Relaxed structures from a DFT study of a Si vacancy near the interface of SiO2 on 4H-SiC(11-20)

They can include metastable forms and reference structures, such as a clean host or a free molecule. Learned potentials proposed many of the starting structures, and made any amorphous part.

A periodic cell (C160H8O114Si211, charge +1, net moment 1 μB), relaxed in HSE06:
493
Lattice="10.6618 10.0772 0 -10.6618 10.0772 0 0.455 0.5969 26.1351" pbc="T T T"
C -2.57 12.206 0.546
C 8.089 12.206 0.547
C -4.265 9.536 0.625
C 6.402 9.532 0.629
Si -7.881 10.244 0.607
Si 2.775 10.243 0.648
C -7.855 12.169 0.579
C 2.815 12.163 0.607
Si 4.558 5.205 0.726
C -6.123 7.09 0.665
C 4.536 7.092 0.667
Si -4.335 7.644 0.688
Si 6.332 7.631 0.677
C -9.598 9.526 0.748
Si -2.57 10.306 0.747
Si 8.104 10.299 0.734
Si 4.563 15.28 0.74
Si 1.005 2.652 0.767
C 0.917 4.549 0.793
Si -0.755 5.373 0.811
C -0.636 7.242 0.773
C 1.046 9.531 0.781
Si 1.013 12.721 0.783
Si -4.344 12.822 0.759
Si 6.321 12.824 0.794
C 0.925 14.617 0.799
C -4.339 14.689 0.828
Si -0.748 15.44 0.805
C -0.621 17.308 0.754
C -4.332 4.621 0.854
Si 1.153 7.688 0.915
Si 1.164 17.759 0.896
Si -1.658 2.746 2.147
Si -1.653 12.816 2.149
Si 0.118 0.184 2.223
C 3.67 4.566 2.241
C 7.265 7.11 2.234
Si -6.955 7.727 2.244
C -7.009 9.628 2.174
C 3.659 9.626 2.214
C 9.008 9.665 2.243
Si 5.438 10.235 2.175
Si -5.251 10.252 2.156
C -5.222 12.129 2.232
Si -6.983 12.763 2.17
Si 3.689 12.755 2.2
Si -1.62 17.854 2.245
C 0.101 2.069 2.261
C -1.653 4.644 2.29
Si 1.899 5.175 2.295
Si -3.428 5.261 2.341
C -3.422 7.162 2.273
Si 3.709 7.721 2.259
Si -1.639 7.795 2.265
C -1.708 9.678 2.288
Si 0.086 10.262 2.256
C 0.106 12.145 2.28
C 5.452 12.127 2.278
C 3.678 14.64 2.259
C -1.643 14.704 2.286
Si 1.905 15.249 2.299
Si -3.423 15.301 2.318
C 1.972 7.045 2.39
C 1.978 17.119 2.377
C 6.353 9.62 3.734
Si -7.859 10.269 3.717
C -7.892 12.15 3.716
C -2.546 12.179 3.731
C 8.126 12.175 3.731
Si 0.995 2.691 3.786
C -4.319 4.592 3.838
C 1.006 4.571 3.824
Si -0.759 5.226 3.818
Si 4.57 5.199 3.778
C -6.057 7.112 3.774
C -0.758 7.127 3.803
C 4.609 7.1 3.778
Si 1.028 7.724 3.839
Si 6.377 7.733 3.771
Si -4.33 7.805 3.81
C -9.629 9.62 3.762
C 1.002 9.616 3.787
Si -2.619 10.302 3.814
Si 2.786 10.252 3.763
Si 8.125 10.279 3.767
C 2.785 12.146 3.755
Si -4.337 12.74 3.76
Si 1.005 12.768 3.806
Si 6.346 12.771 3.796
C -4.329 14.632 3.82
C 1.017 14.652 3.835
Si -0.753 15.294 3.816
Si 4.573 15.292 3.791
C -0.74 17.195 3.792
Si 1.042 17.81 3.825
C -4.461 9.725 3.857
C -5.418 10.399 4.906
C -6.797 9.718 5.219
C -5.251 11.93 5.224
Si 0.144 0.174 5.302
C 0.125 2.066 5.324
Si -1.65 2.7 5.296
C -1.65 4.595 5.342
C 3.692 4.553 5.309
Si 1.915 5.196 5.338
C 7.257 7.092 5.31
C -3.42 7.156 5.341
Si -1.635 7.735 5.334
Si 3.702 7.72 5.31
Si -6.912 7.79 5.289
C -1.7 9.62 5.334
C 3.685 9.612 5.298
C 9.022 9.626 5.302
Si 5.463 10.245 5.288
Si 0.117 10.252 5.33
C 0.116 12.137 5.336
C 5.46 12.142 5.325
Si -6.99 12.737 5.26
Si -1.657 12.763 5.29
Si 3.683 12.768 5.3
C -1.648 14.648 5.34
C 3.695 14.666 5.329
Si -3.426 15.268 5.33
Si 1.929 15.305 5.343
C 1.964 17.218 5.348
Si -1.633 17.81 5.317
Si -3.425 5.221 5.354
C 1.925 7.094 5.354
Si 4.581 5.184 6.842
C -6.047 7.146 6.843
C 4.593 7.084 6.837
Si 6.365 7.718 6.837
C -9.583 9.625 6.823
C 6.358 9.61 6.828
Si 2.801 10.244 6.839
Si 8.135 10.247 6.837
Si -7.787 10.267 6.788
C -7.859 12.145 6.82
C -2.558 12.098 6.841
C 2.794 12.14 6.836
C 8.128 12.143 6.839
Si -4.343 12.668 6.799
C -4.322 14.585 6.835
C -0.727 17.183 6.846
Si 1.021 2.683 6.857
C -4.302 4.582 6.879
C 1.029 4.571 6.872
Si -0.743 5.207 6.867
C -0.742 7.105 6.864
Si -4.268 7.687 6.904
Si 1.039 7.72 6.875
C 1.017 9.612 6.856
Si -2.5 10.225 6.901
Si 1.019 12.769 6.864
Si 6.352 12.76 6.859
C 1.031 14.66 6.869
Si -0.745 15.285 6.858
Si 4.593 15.291 6.857
Si 1.052 17.815 6.862
C -6.925 9.6 8.341
C 0.137 2.059 8.398
Si -1.64 2.681 8.383
C -1.628 4.573 8.396
C 3.704 4.555 8.383
Si -3.402 5.189 8.409
Si 1.927 5.195 8.402
C -3.384 7.098 8.412
C 1.932 7.093 8.401
C 7.259 7.077 8.362
Si -6.954 7.718 8.38
Si -1.606 7.71 8.41
Si 3.707 7.714 8.371
C -1.635 9.598 8.413
C 3.691 9.605 8.372
C 9.038 9.61 8.365
Si -5.165 10.214 8.434
Si 0.148 10.246 8.399
Si 5.469 10.238 8.371
C -5.187 12.089 8.371
C 0.126 12.137 8.403
C 5.463 12.136 8.393
Si -6.976 12.746 8.36
Si -1.65 12.753 8.389
Si 3.688 12.761 8.373
C -1.638 14.638 8.38
C 3.701 14.658 8.388
Si -3.418 15.25 8.372
Si 1.924 15.284 8.402
C 1.938 17.18 8.392
Si -1.625 17.795 8.376
Si 0.16 20.322 8.37
Si 1.025 2.679 9.944
C -4.291 4.568 9.939
C 1.044 4.566 9.94
Si -0.729 5.196 9.928
Si 4.594 5.191 9.918
C -6.054 7.091 9.899
C -0.719 7.091 9.932
C 4.604 7.085 9.891
Si -4.28 7.705 9.945
Si 1.051 7.72 9.937
Si 6.379 7.712 9.901
C -9.622 9.613 9.91
C -4.284 9.593 9.938
C 1.025 9.614 9.933
C 6.362 9.605 9.903
Si -7.845 10.238 9.906
Si -2.515 10.237 9.948
Si 2.805 10.236 9.914
Si 8.14 10.237 9.904
C -7.859 12.123 9.889
C -2.532 12.126 9.926
C 2.794 12.131 9.897
C 8.13 12.133 9.917
Si -4.302 12.746 9.93
Si 1.02 12.761 9.95
Si 6.353 12.753 9.936
C -4.295 14.631 9.917
C 1.037 14.648 9.936
Si -0.739 15.275 9.913
Si 4.595 15.272 9.929
C -0.726 17.171 9.906
Si 1.046 17.798 9.924
C 7.293 7.092 11.427
Si -6.946 7.702 11.428
Si 3.72 7.703 11.423
C -6.968 9.593 11.442
C 3.692 9.594 11.446
C 9.024 9.612 11.435
Si 5.457 10.24 11.443
Si -6.983 12.749 11.425
Si 3.678 12.748 11.43
C -1.618 14.646 11.444
Si -1.598 17.802 11.446
C 0.124 2.07 11.5
Si -1.647 2.679 11.456
C -1.614 4.567 11.454
C 3.709 4.552 11.451
Si -3.39 5.193 11.472
Si 1.943 5.2 11.475
C -3.362 7.09 11.454
C 1.946 7.095 11.459
Si -1.592 7.723 11.47
C -1.636 9.61 11.466
Si -5.211 10.244 11.466
Si 0.137 10.251 11.479
C -5.206 12.131 11.467
C 0.121 12.15 11.508
C 5.454 12.133 11.473
Si -1.647 12.761 11.464
C 3.706 14.631 11.457
Si -3.395 15.272 11.451
Si 1.939 15.279 11.473
C 1.943 17.173 11.451
Si 0.138 20.327 11.459
C -5.998 7.027 12.894
C 4.665 7.026 12.888
Si 6.398 7.73 12.941
C -7.916 12.103 12.898
C 2.744 12.103 12.905
C -4.272 4.559 13.016
C 1.094 4.612 13.042
Si 4.61 5.15 12.996
Si -0.697 5.221 12.968
C -0.69 7.104 13.004
Si -4.265 7.729 12.961
Si 1.091 7.736 13.012
C -4.344 9.621 12.986
C 1.014 9.612 13.006
C 6.319 9.62 12.971
Si -7.886 10.224 12.979
Si -2.565 10.219 12.994
Si 2.78 10.224 12.983
Si 8.098 10.217 12.97
C -2.567 12.116 12.989
C 8.096 12.114 12.982
Si -4.32 12.756 13.029
Si 6.341 12.753 13.031
C -4.272 14.638 13.003
C 1.092 14.691 13.04
Si 4.609 15.225 13.003
Si -0.701 15.301 12.959
C -0.695 17.182 12.986
Si 1.086 17.813 13.003
C 1.012 19.689 12.991
Si 1.028 2.715 13.054
Si 1.028 12.794 13.06
Si -1.673 2.723 14.43
Si -6.792 7.676 14.392
Si 3.874 7.675 14.387
C 9 9.55 14.447
Si -7.083 12.666 14.422
Si 3.581 12.664 14.427
Si -1.674 12.804 14.436
C -1.614 4.603 14.47
Si -3.365 5.293 14.495
C -3.388 7.154 14.502
C 2.093 7.2 14.527
C 7.274 7.154 14.488
Si -1.627 7.693 14.528
C -6.938 9.518 14.475
C -1.661 9.55 14.468
C 3.729 9.516 14.475
Si 0.049 10.213 14.507
Si 10.707 10.212 14.493
C -1.615 14.683 14.463
Si -3.365 15.373 14.483
C 2.087 17.279 14.523
Si -1.629 17.772 14.51
C 0.072 2.032 14.58
C 3.736 4.49 14.575
Si 2.007 5.32 14.59
Si -5.209 10.217 14.575
Si 5.459 10.214 14.564
C -5.296 12.113 14.554
C 0.071 12.111 14.588
C 5.368 12.111 14.555
C 3.735 14.567 14.58
Si 2.004 15.399 14.589
H 8.506 9.927 15.35
H -2.149 9.926 15.374
H -7.78 12.152 15.617
H 2.886 12.151 15.624
O -5.892 7.263 15.724
O 4.774 7.261 15.719
O 0.974 5.052 15.813
O -0.949 6.912 15.845
O -7.597 9.474 15.78
O -4.453 9.462 15.823
O 3.075 9.475 15.782
O 6.217 9.461 15.813
O -5.18 12.763 15.848
O 5.483 12.76 15.85
O -4.221 15.078 15.839
O 0.971 15.131 15.811
O -0.948 16.996 15.83
O 0.57 19.539 15.841
O -4.222 5 15.851
Si -0.631 5.306 15.905
O 0.578 9.461 15.852
O 8.468 12.408 15.949
Si -0.634 15.389 15.898
O 0.345 2.428 15.966
Si -4.359 7.818 15.972
Si 6.307 7.817 15.963
Si 1.802 8.406 15.956
O -2.197 12.417 15.955
O 0.342 12.51 15.974
Si 4.999 14.347 15.983
Si -5.663 14.351 15.977
Si 1.791 18.483 15.951
Si -0.964 2.8 16.927
Si -0.967 12.888 16.933
O -1.046 4.417 17.203
O -1.051 14.507 17.199
O 1.67 7.623 17.347
O 1.662 17.703 17.346
O 4.366 4.596 17.41
O -3.72 7.493 17.428
O 6.94 7.494 17.422
O 4.368 14.667 17.418
O -0.969 2.068 18.328
O -0.97 12.163 18.337
Si 1.709 7.806 18.95
Si -3.51 8.121 18.922
Si 7.145 8.123 18.917
Si 1.704 17.887 18.948
O -2.076 8.882 18.988
O 8.581 8.879 18.986
Si -6.121 14.367 18.98
Si 4.539 14.367 18.989
O -4.826 9.037 19.145
O 5.831 9.044 19.139
O -7.39 8.068 19.238
O 3.275 8.069 19.24
O 0.596 8.916 19.346
O -6.694 12.915 19.295
O 3.983 12.909 19.305
O 0.594 19.001 19.34
O -4.56 14.404 19.361
O 6.096 14.423 19.384
O -6.927 10.458 19.617
O 3.728 10.458 19.641
O 1.382 6.481 19.827
O 1.373 16.567 19.832
Si -1.346 2.133 19.895
O 3.735 5.354 19.86
Si -6.27 9.036 19.863
Si 4.393 9.036 19.868
Si -1.345 12.211 19.904
O 3.715 15.424 19.858
Si -0.848 9.222 20.009
Si -0.853 19.302 20.004
O -3.468 7.081 20.147
O 7.173 7.084 20.145
O -2.893 12.559 20.135
O 7.77 12.57 20.123
O 1.706 1.981 20.269
Si -7.363 11.833 20.254
Si 3.301 11.839 20.268
O 1.709 12.074 20.276
O -0.987 10.756 20.453
O 9.664 10.757 20.453
Si -3.792 13.787 20.645
O -0.487 3.221 20.716
O -0.492 13.295 20.735
Si 6.873 13.79 20.655
Si 2.461 5.718 20.776
Si 2.449 15.8 20.78
Si 0.991 2.993 21.304
O -2.931 4.881 21.347
Si 0.989 13.074 21.318
O -2.941 14.96 21.335
O 1.761 4.406 21.381
O -0.947 8.441 21.412
O -6.081 8.666 21.423
O 4.587 8.661 21.425
O 1.744 14.495 21.397
O -0.948 18.516 21.403
Si -3.494 6.366 21.595
Si -3.503 16.444 21.592
O -6.941 11.87 21.808
O 3.72 11.888 21.823
O -4.848 13.32 21.75
O 5.83 13.312 21.767
O 3.011 6.62 22.008
O 3.011 16.701 22.007
O -5.013 6.38 22.163
O 5.647 6.381 22.182
Si -6.266 7.38 22.383
Si 4.392 7.381 22.392
O -2.566 7.029 22.74
Si -5.665 12.304 22.675
Si 5.004 12.3 22.688
O -2.565 17.103 22.73
O 0.998 2.338 22.794
Si -1.685 8.376 22.837
O 1.007 12.41 22.803
Si -1.687 18.451 22.828
O -4.765 11.028 23.022
O 5.888 11.011 23.026
O -2.68 9.597 23.171
O 7.983 9.596 23.162
O -6.275 7.887 23.914
O 4.363 7.902 23.919
O -0.549 8.298 23.995
Si -3.476 10.761 23.953
Si 7.182 10.751 23.955
O -2.58 12.113 23.968
O 8.061 12.115 23.973
O -6.145 13.013 24.032
O -0.548 18.366 23.982
O -0.642 3.787 24.073
O 4.538 13.002 24.056
O -0.621 13.864 24.084
Si 0.84 3.157 24.172
Si 0.857 13.226 24.185
O 2.201 4.048 24.362
O 2.222 14.109 24.374
O -3.084 4.574 24.481
O -3.068 14.647 24.463
Si -2.031 3.317 24.778
Si -2.016 13.394 24.775
Si 3.621 3.688 25.123
Si 3.637 13.751 25.144
Si -6.716 8.355 25.38
Si 3.935 8.361 25.393
Si -0.378 8.991 25.434
O -4.193 10.491 25.412
O 6.468 10.48 25.415
Si -0.378 19.062 25.42
O 4.304 5.108 25.547
Si -2.898 5.806 25.544
O -3.209 7.428 25.514
O 7.441 7.423 25.488
O -6.809 9.991 25.478
O 3.84 9.996 25.512
Si -2.898 15.882 25.527
O 0.948 20.036 25.546
O 0.747 2.467 25.64
O 0.95 9.962 25.57
O -1.523 10.126 25.576
O 9.133 10.118 25.553
O 4.313 15.175 25.564
O -1.291 5.659 25.71
O 2.45 7.757 25.735
O 0.76 12.538 25.653
H -4.648 12.989 25.719
O -1.293 15.733 25.71
O 2.462 17.826 25.718
H 5.998 12.995 25.765
H 1.891 5.548 26.056
H 1.904 15.61 26.061

A periodic cell (C160H8O114Si211, net moment 2 μB), relaxed in HSE06:
493
Lattice="10.6618 10.0772 0 -10.6618 10.0772 0 0.455 0.5969 26.1351" pbc="T T T"
C -4.267 9.511 0.48
C -2.555 12.163 0.536
C 8.115 12.174 0.55
Si -4.313 7.616 0.635
C 6.429 9.498 0.64
Si -7.87 10.218 0.635
Si 2.811 10.218 0.642
C -7.829 12.134 0.598
C 2.832 12.147 0.61
Si 4.579 5.163 0.741
C -6.102 7.069 0.667
C 4.563 7.054 0.674
C -0.584 7.197 0.727
Si 6.356 7.593 0.695
Si -2.556 10.258 0.69
Si 8.133 10.267 0.746
Si 4.583 15.261 0.74
Si 1.033 2.617 0.778
C 0.947 4.511 0.79
C -4.315 4.587 0.837
Si -0.725 5.334 0.793
C -9.581 9.492 0.769
C 1.089 9.499 0.758
Si 1.026 12.697 0.792
Si -4.325 12.768 0.795
Si 6.341 12.792 0.788
C 0.942 14.592 0.813
Si -0.738 15.396 0.831
C -0.602 17.268 0.772
Si 1.194 7.653 0.896
C -4.323 14.638 0.854
Si 1.187 17.726 0.917
Si -5.232 10.18 1.994
Si -1.633 2.718 2.152
C -3.364 7.12 2.188
Si -1.588 7.747 2.21
C -6.994 9.608 2.2
C -1.653 9.621 2.202
C 3.683 9.6 2.211
Si 0.121 10.229 2.229
Si 5.457 10.212 2.178
Si -6.961 12.718 2.197
Si -1.66 12.744 2.162
Si 3.709 12.747 2.204
C 0.129 2.041 2.273
C 3.692 4.525 2.256
C -1.624 4.614 2.278
Si 1.92 5.142 2.3
Si -3.4 5.233 2.317
C 7.28 7.064 2.254
Si -6.917 7.719 2.262
Si 3.731 7.691 2.263
C 9.036 9.637 2.259
Si -10.508 10.233 2.253
C -5.202 12.05 2.272
C 0.114 12.11 2.28
C 5.469 12.104 2.272
C -1.639 14.646 2.308
C 3.706 14.64 2.266
Si 1.927 15.233 2.312
Si -1.603 17.823 2.261
C 1.995 7.013 2.382
Si -3.417 15.243 2.354
C 2.011 17.1 2.396
Si -4.156 7.878 3.731
C 6.365 9.599 3.736
C -2.575 12.038 3.738
C 2.796 12.131 3.747
C 8.138 12.158 3.73
Si 1.018 2.668 3.805
C 1.023 4.548 3.828
C -4.296 4.581 3.818
Si -0.743 5.206 3.813
Si 4.582 5.16 3.801
C -0.74 7.107 3.783
C 4.623 7.069 3.787
C -5.967 7.196 3.782
Si 1.043 7.704 3.828
Si 6.387 7.71 3.781
C -9.577 9.608 3.8
C 1.026 9.595 3.767
Si -2.572 10.095 3.761
Si 2.802 10.235 3.754
Si -7.78 10.259 3.79
Si 8.136 10.261 3.774
C -7.861 12.135 3.755
Si -4.346 12.618 3.836
Si 1.013 12.749 3.806
Si 6.358 12.761 3.789
C 1.029 14.634 3.838
Si -0.743 15.267 3.827
Si 4.619 15.325 3.793
C -0.723 17.175 3.802
Si 1.065 17.797 3.842
C -4.329 14.552 3.856
C 0.128 2.054 5.335
Si -1.644 2.693 5.298
C 3.695 4.543 5.335
C -1.641 4.583 5.336
Si -3.415 5.228 5.336
Si 1.918 5.186 5.348
C -3.397 7.129 5.308
C 7.262 7.075 5.318
Si -1.622 7.721 5.33
Si 3.706 7.71 5.312
Si -6.891 7.791 5.324
C -1.644 9.601 5.319
C 3.691 9.603 5.293
C 9.025 9.614 5.308
Si -10.514 10.24 5.321
Si 0.13 10.236 5.309
Si 5.467 10.238 5.286
C 0.121 12.123 5.328
C 5.467 12.136 5.316
Si -6.988 12.725 5.325
Si -1.664 12.723 5.292
Si 3.692 12.77 5.288
C -1.647 14.621 5.334
C 3.708 14.671 5.313
Si -3.423 15.246 5.348
Si 1.939 15.299 5.345
Si -1.629 17.796 5.324
C 1.93 7.084 5.353
C -6.792 9.716 5.371
C -5.253 11.922 5.41
C 1.975 17.212 5.358
C -5.413 10.389 5.689
C -4.452 9.711 6.729
C 4.59 7.09 6.846
Si 6.364 7.716 6.844
Si -4.328 7.78 6.808
C 1.021 9.612 6.847
C 6.355 9.608 6.829
Si 2.798 10.244 6.832
Si 8.131 10.246 6.842
Si -2.597 10.26 6.805
C -2.549 12.14 6.844
C 2.796 12.143 6.826
C 8.125 12.142 6.838
Si 1.007 2.686 6.876
C -4.306 4.583 6.861
C 1.021 4.571 6.879
Si -0.75 5.209 6.866
Si 4.578 5.194 6.864
C -6.07 7.107 6.852
C -0.737 7.1 6.86
Si 1.035 7.722 6.871
C -9.632 9.616 6.86
Si -7.856 10.26 6.869
C -7.887 12.142 6.863
Si -4.332 12.731 6.88
Si 1.016 12.764 6.858
Si 6.351 12.768 6.852
C -4.319 14.624 6.873
C 1.031 14.656 6.867
Si -0.749 15.272 6.86
Si 4.586 15.294 6.856
C -0.734 17.172 6.853
Si 1.044 17.807 6.873
C 0.114 2.067 8.413
Si -1.658 2.695 8.386
C -1.65 4.587 8.39
C 3.685 4.577 8.399
Si -3.423 5.23 8.383
Si 1.912 5.209 8.408
C -3.426 7.142 8.354
C 1.922 7.104 8.4
C 7.253 7.094 8.378
Si -6.968 7.729 8.383
Si -1.646 7.739 8.376
Si 3.697 7.723 8.374
C -6.99 9.615 8.402
C -1.69 9.625 8.353
C 3.684 9.614 8.37
C 9.015 9.614 8.379
Si 5.46 10.245 8.371
Si -5.23 10.261 8.389
Si 0.107 10.251 8.372
Si 10.789 10.251 8.396
C -5.219 12.144 8.423
C 0.121 12.144 8.399
C 5.457 12.142 8.387
Si -6.992 12.77 8.392
Si -1.654 12.764 8.383
Si 3.68 12.765 8.369
C -1.641 14.65 8.391
C 3.691 14.655 8.387
Si -3.418 15.274 8.398
Si 1.917 15.286 8.404
C 1.923 17.18 8.405
Si -1.633 17.8 8.384
C -4.303 4.587 9.924
C 1.022 4.581 9.943
Si -0.752 5.216 9.918
Si 4.582 5.208 9.929
C -6.072 7.101 9.901
C -0.747 7.112 9.91
C 4.593 7.1 9.898
Si -4.302 7.737 9.906
Si 1.025 7.734 9.924
Si 6.367 7.727 9.909
C -9.656 9.623 9.937
C -4.326 9.623 9.914
C 0.997 9.626 9.916
C 6.344 9.617 9.91
Si -7.882 10.246 9.931
Si 2.781 10.245 9.904
Si 8.12 10.248 9.913
Si -2.553 10.252 9.908
C -7.886 12.139 9.914
C -2.549 12.145 9.922
C 2.782 12.137 9.894
C 8.113 12.145 9.921
Si -4.325 12.769 9.95
Si 1.008 12.767 9.944
Si 6.34 12.771 9.929
C -4.305 14.655 9.938
C 1.027 14.654 9.94
Si -0.747 15.286 9.92
Si 4.582 15.286 9.923
C -0.739 17.181 9.918
Si 1.03 17.808 9.933
Si 1.004 2.694 9.955
C -1.634 4.584 11.449
C -3.385 7.11 11.431
C 7.28 7.108 11.438
Si -6.961 7.717 11.428
Si -1.616 7.741 11.449
Si 3.701 7.717 11.421
C -1.663 9.627 11.441
C 3.67 9.607 11.442
C 9.001 9.625 11.449
Si 5.436 10.255 11.442
Si -7.002 12.762 11.439
Si 3.662 12.76 11.425
C 0.102 2.084 11.513
Si -1.667 2.696 11.458
C 3.691 4.567 11.461
Si -3.409 5.214 11.456
Si 1.924 5.215 11.474
C 1.925 7.109 11.451
C -6.991 9.607 11.461
Si -5.228 10.257 11.453
Si 0.112 10.262 11.463
Si 10.774 10.262 11.474
C -5.225 12.148 11.487
C 5.439 12.149 11.469
C 0.105 12.161 11.505
Si -1.664 12.771 11.458
C 3.692 14.642 11.455
C -1.631 14.659 11.451
Si -3.407 15.289 11.464
Si 1.927 15.289 11.473
C 1.927 17.184 11.459
Si -1.613 17.815 11.454
C -6.014 7.039 12.894
C 4.648 7.041 12.89
Si -4.282 7.745 12.944
Si 6.381 7.745 12.945
C -7.936 12.117 12.915
C 2.728 12.116 12.902
C -4.288 4.575 13.008
C 1.076 4.627 13.044
Si -0.717 5.237 12.96
Si 4.594 5.164 13.001
C -0.711 7.119 12.99
Si 1.07 7.75 13.001
C -4.362 9.635 12.98
C 0.993 9.626 12.996
C 6.298 9.635 12.975
Si -7.903 10.237 12.991
Si -2.584 10.232 12.975
Si 2.759 10.237 12.976
Si 8.077 10.232 12.978
C -2.583 12.129 12.989
C 8.077 12.129 12.988
Si -4.337 12.769 13.037
Si 6.323 12.769 13.026
C -4.287 14.653 13.015
C 1.077 14.702 13.044
Si 4.594 15.24 12.998
Si -0.715 15.313 12.963
C -0.71 17.195 12.995
Si 1.071 17.826 13.008
C 0.993 19.702 13.006
Si 1.009 2.729 13.061
Si 1.011 12.805 13.057
Si -1.692 2.738 14.434
Si -6.805 7.689 14.391
Si 3.857 7.691 14.385
Si -7.098 12.68 14.433
Si 3.563 12.678 14.423
Si -1.689 12.814 14.434
C -1.631 4.617 14.466
Si -3.382 5.307 14.485
C -3.404 7.167 14.489
C 2.075 7.214 14.518
C 7.258 7.17 14.493
Si -1.644 7.707 14.512
C -6.952 9.531 14.484
C 3.709 9.532 14.471
C -1.679 9.562 14.453
C 8.981 9.563 14.458
Si 0.03 10.222 14.499
Si 10.69 10.224 14.504
C -1.63 14.694 14.468
Si -3.381 15.387 14.489
C 2.074 17.291 14.527
Si -1.644 17.785 14.516
C 0.052 2.045 14.588
C 3.72 4.506 14.582
Si 1.989 5.335 14.588
Si -5.222 10.229 14.57
Si 5.438 10.23 14.561
C -5.31 12.127 14.563
C 0.055 12.121 14.588
C 5.35 12.126 14.551
C 3.72 14.58 14.581
Si 1.989 15.41 14.59
H -2.173 9.939 15.356
H 8.486 9.939 15.361
H -7.788 12.172 15.634
H 2.871 12.166 15.621
O -5.905 7.275 15.725
O 4.756 7.281 15.722
O -4.237 5.015 15.844
O 0.956 5.069 15.813
O -0.966 6.93 15.835
O -7.607 9.485 15.791
O -4.464 9.473 15.82
O 0.555 9.465 15.847
O 3.05 9.491 15.776
O 6.194 9.48 15.815
O 5.472 12.772 15.847
O -4.236 15.096 15.849
O 0.956 15.143 15.815
O -0.966 17.006 15.838
Si -0.65 5.323 15.898
Si 1.783 8.415 15.944
O -5.193 12.778 15.857
Si -0.649 15.399 15.9
O 0.556 19.547 15.852
O 0.327 2.444 15.975
Si -4.371 7.829 15.961
Si 6.29 7.836 15.962
O -2.213 12.427 15.956
O 8.449 12.429 15.956
O 0.326 12.518 15.977
Si -5.677 14.366 15.979
Si 4.987 14.358 15.979
Si 1.781 18.493 15.954
Si -0.982 2.822 16.93
Si -0.983 12.897 16.933
O -1.063 4.44 17.203
O -1.063 14.515 17.204
O 1.681 7.618 17.332
O 1.662 17.706 17.348
O 4.356 4.61 17.417
O -3.731 7.503 17.418
O 6.934 7.519 17.421
O 4.366 14.667 17.423
O -0.98 2.092 18.334
O -0.992 12.171 18.339
Si 1.74 7.802 18.932
Si -3.502 8.122 18.91
Si 7.162 8.136 18.914
Si 1.726 17.883 18.948
O -2.054 8.86 18.969
O 8.606 8.878 18.986
Si 4.546 14.349 18.987
Si -6.109 14.357 18.977
O 3.314 8.044 19.216
O -7.362 8.051 19.227
O -4.808 9.051 19.156
O 5.857 9.068 19.157
O 0.634 8.927 19.312
O -6.656 12.89 19.275
O 3.998 12.885 19.299
O -4.543 14.402 19.345
O 6.103 14.399 19.382
O 0.622 19 19.352
O -6.941 10.442 19.631
O 3.707 10.435 19.631
O 1.407 6.487 19.823
O 1.393 16.562 19.831
Si -1.34 2.132 19.903
O 3.742 5.319 19.881
Si -6.257 9.029 19.865
Si 4.407 9.03 19.862
Si -1.352 12.194 19.91
O 3.724 15.395 19.873
Si -0.816 9.205 19.977
Si -0.828 19.299 20.007
O -3.469 7.072 20.128
O 7.193 7.087 20.133
O 7.773 12.549 20.147
Si -7.352 11.835 20.246
O -2.899 12.54 20.164
O 1.722 2.011 20.254
Si 3.309 11.823 20.266
O 1.721 12.073 20.281
O -0.983 10.733 20.435
O 9.689 10.756 20.448
Si -3.788 13.792 20.64
O -0.484 3.217 20.73
O -0.492 13.271 20.744
Si 6.876 13.778 20.66
Si 2.469 5.716 20.784
Si 2.458 15.788 20.785
Si 0.998 2.996 21.309
O -2.925 4.876 21.336
Si 0.991 13.065 21.323
O -2.917 14.96 21.313
O 1.745 4.421 21.4
O -0.875 8.393 21.363
O -6.075 8.655 21.424
O 4.592 8.658 21.421
O 1.734 14.493 21.401
O -0.921 18.516 21.408
Si -3.481 6.364 21.58
Si -3.48 16.442 21.578
O -4.868 13.38 21.747
O -6.93 11.887 21.8
O 3.746 11.856 21.817
O 5.834 13.309 21.777
O 3.03 6.618 22.011
O 3.026 16.686 22.01
O -4.993 6.381 22.167
O 5.669 6.379 22.16
Si -6.254 7.371 22.389
Si 4.415 7.375 22.387
O -2.532 7.028 22.703
Si -5.639 12.309 22.652
Si 5.019 12.281 22.694
O -2.538 17.087 22.718
O 1.021 2.316 22.787
Si -1.623 8.356 22.784
O 1.022 12.398 22.807
Si -1.661 18.433 22.833
O -4.693 11.041 22.888
O 5.918 11.004 23.036
O -2.591 9.613 23.05
O 8 9.57 23.165
Si -3.421 10.746 23.838
O -6.273 7.881 23.917
O 4.413 7.885 23.917
O -2.544 12.105 23.934
O -0.501 8.272 23.954
Si 7.21 10.728 23.965
O 8.106 12.08 23.975
O -0.527 18.338 23.991
O -0.603 3.756 24.083
O -6.1 12.945 24.053
O 4.538 12.977 24.057
O -0.604 13.855 24.087
Si 0.877 3.121 24.178
Si 0.872 13.215 24.19
O 2.25 3.996 24.36
O 2.235 14.1 24.377
O -3.053 4.532 24.465
O -3.061 14.62 24.475
Si -1.996 3.284 24.784
Si -1.999 13.372 24.776
Si 3.662 3.637 25.137
Si 3.648 13.735 25.15
O -4.161 10.395 25.25
Si -6.701 8.334 25.394
Si 3.98 8.336 25.394
Si -0.332 8.96 25.4
O 6.502 10.448 25.423
Si -0.358 19.022 25.437
Si -2.884 5.768 25.526
O -3.215 7.381 25.454
O 7.46 7.38 25.505
O 0.99 9.938 25.547
O -6.788 9.971 25.506
O 3.888 9.972 25.509
O -1.488 10.088 25.519
O 0.783 2.431 25.644
O 4.339 5.062 25.554
O 9.151 10.077 25.564
O 4.33 15.157 25.563
Si -2.885 15.839 25.555
O 0.96 20.005 25.569
O -1.277 5.626 25.703
O 2.496 7.727 25.717
O 0.776 12.52 25.654
O -1.28 15.691 25.732
O 2.478 17.803 25.73
H -4.647 12.918 25.771
H 6.026 12.954 25.756
H 1.93 5.505 26.056
H 1.909 15.59 26.071
